Relaxed crystal structures

Sc2Be3P4 (P63mc), relaxed in r2SCAN:
{"group": "P6_3mc", "cell": {"a": 3.649, "c": 24.352}, "sites": [["P", "2a", 0, 0, 0], ["Sc", "2b", "2/3", "1/3", 0.0629], ["P", "2b", "1/3", "2/3", 0.1313], ["Be", "2a", 0, 0, 0.1621], ["P", "2a", 0, 0, 0.2498], ["Be", "2b", "1/3", "2/3", 0.2279], ["Be", "2a", 0, 0, 0.339], ["P", "2b", "1/3", "2/3", 0.3686], ["Sc", "2b", "2/3", "1/3", 0.4345]]}

Mg3In2P4 (P-3m1), relaxed in r2SCAN:
{"group": "P-3m1", "cell": {"a": 4.146, "c": 13.632}, "sites": [["Mg", "1a", 0, 0, 0], ["P", "2d", "1/3", "2/3", 0.1145], ["In", "2d", "2/3", "1/3", 0.2013], ["P", "2d", "2/3", "1/3", 0.3822], ["Mg", "2d", "1/3", "2/3", 0.4192]]}

Y2Mg3P4 (P63mc), relaxed in r2SCAN:
{"group": "P6_3mc", "cell": {"a": 4.132, "c": 27.171}, "sites": [["P", "2a", 0, 0, 0], ["Y", "2b", "2/3", "1/3", 0.0587], ["P", "2b", "1/3", "2/3", 0.1195], ["Mg", "2a", 0, 0, 0.1574], ["P", "2a", 0, 0, 0.249], ["Mg", "2b", "1/3", "2/3", 0.2423], ["Mg", "2a", 0, 0, 0.3405], ["P", "2b", "1/3", "2/3", 0.3808], ["Y", "2b", "2/3", "1/3", 0.4397]]}

La2Mg3P4 (P63/mmc), relaxed in r2SCAN:
{"group": "P6_3/mmc", "cell": {"a": 4.263, "c": 28.08}, "sites": [["P", "2a", 0, 0, 0], ["La", "4f", "2/3", "1/3", 0.063], ["P", "4f", "1/3", "2/3", 0.1252], ["Mg", "4e", 0, 0, 0.1616], ["P", "2b", 0, 0, 0.25], ["Mg", "2c", "1/3", "2/3", 0.25]]}

Zn2Ge3P4 (I41/amd), relaxed in r2SCAN:
{"group": "I4_1/amd", "origin": 1, "cell": {"a": 3.843, "c": 49.37}, "sites": [["Ge", "4a", 0, 0, 0], ["P", "8e", 0, 0, 0.222], ["Zn", "8e", 0, 0, 0.445], ["P", "8e", 0, 0, 0.3323], ["Ge", "8e", 0, 0, 0.1103]]}

Zn2Si3P4 (I41/amd), relaxed in r2SCAN:
{"group": "I4_1/amd", "origin": 1, "cell": {"a": 3.749, "c": 48.883}, "sites": [["Si", "4a", 0, 0, 0], ["P", "8e", 0, 0, 0.2231], ["Zn", "8e", 0, 0, 0.4446], ["P", "8e", 0, 0, 0.334], ["Si", "8e", 0, 0, 0.1109]]}

Y2Zn3P4 (P63/mmc), relaxed in r2SCAN:
{"group": "P6_3/mmc", "cell": {"a": 3.981, "c": 26.356}, "sites": [["Y", "4f", "1/3", "2/3", 0.5628], ["Zn", "2c", "1/3", "2/3", 0.25], ["Zn", "4e", 0, 0, 0.159], ["P", "2a", 0, 0, 0], ["P", "2b", 0, 0, 0.25], ["P", "4f", "1/3", "2/3", 0.1263]]}

Nd2Zn3P4 (P63/mmc), relaxed in r2SCAN:
{"group": "P6_3/mmc", "cell": {"a": 4.052, "c": 26.913}, "sites": [["Nd", "4f", "1/3", "2/3", 0.565], ["Zn", "2c", "1/3", "2/3", 0.25], ["Zn", "4e", 0, 0, 0.1607], ["P", "2a", 0, 0, 0], ["P", "2b", 0, 0, 0.25], ["P", "4f", "1/3", "2/3", 0.1304]]}

Nd2Zn3P4 (P63/mmc), relaxed in r2SCANh:
{"group": "P6_3/mmc", "cell": {"a": 4.057, "c": 26.905}, "sites": [["Nd", "4f", "1/3", "2/3", 0.565], ["Zn", "2c", "1/3", "2/3", 0.25], ["Zn", "4e", 0, 0, 0.161], ["P", "2a", 0, 0, 0], ["P", "2b", 0, 0, 0.25], ["P", "4f", "1/3", "2/3", 0.13]]}

Lu2Zn3P4 (P63/mmc), relaxed in r2SCAN:
{"group": "P6_3/mmc", "cell": {"a": 3.927, "c": 26.026}, "sites": [["Lu", "4f", "2/3", "1/3", 0.0614], ["Zn", "2d", "2/3", "1/3", 0.25], ["Zn", "4e", 0, 0, 0.1576], ["P", "2a", 0, 0, 0], ["P", "2b", 0, 0, 0.25], ["P", "4f", "1/3", "2/3", 0.1237]]}

Y2Zn3P4 (P3m1), relaxed in r2SCAN:
{"group": "P3m1", "cell": {"a": 3.979, "c": 13.159}, "sites": [["P", "1a", 0, 0, 0], ["Y", "1c", "2/3", "1/3", 0.1246], ["P", "1b", "1/3", "2/3", 0.253], ["Zn", "1a", 0, 0, 0.3182], ["Zn", "1b", "1/3", "2/3", 0.4876], ["P", "1a", 0, 0, 0.501], ["Zn", "1a", 0, 0, 0.6818], ["P", "1c", "2/3", "1/3", 0.7467], ["Y", "1b", "1/3", "2/3", 0.873]]}

Y2Zn3P4 (P21/m), relaxed in r2SCAN:
{"group": "P2_1/m", "cell": {"a": 6.892, "b": 3.993, "c": 13.094, "beta": 90.2}, "sites": [["P", "2e", 0.7519, 0.25, 0.0002], ["Y", "2e", 0.4173, 0.25, 0.1249], ["Y", "2e", 0.9176, 0.75, 0.1264], ["P", "2e", 0.0831, 0.25, 0.2578], ["P", "2e", 0.5855, 0.75, 0.2506], ["Zn", "2e", 0.7343, 0.25, 0.3211], ["Zn", "2e", 0.2654, 0.75, 0.3191], ["Zn", "2e", 0.0992, 0.25, 0.4621], ["P", "2e", 0.7385, 0.25, 0.4993]]}
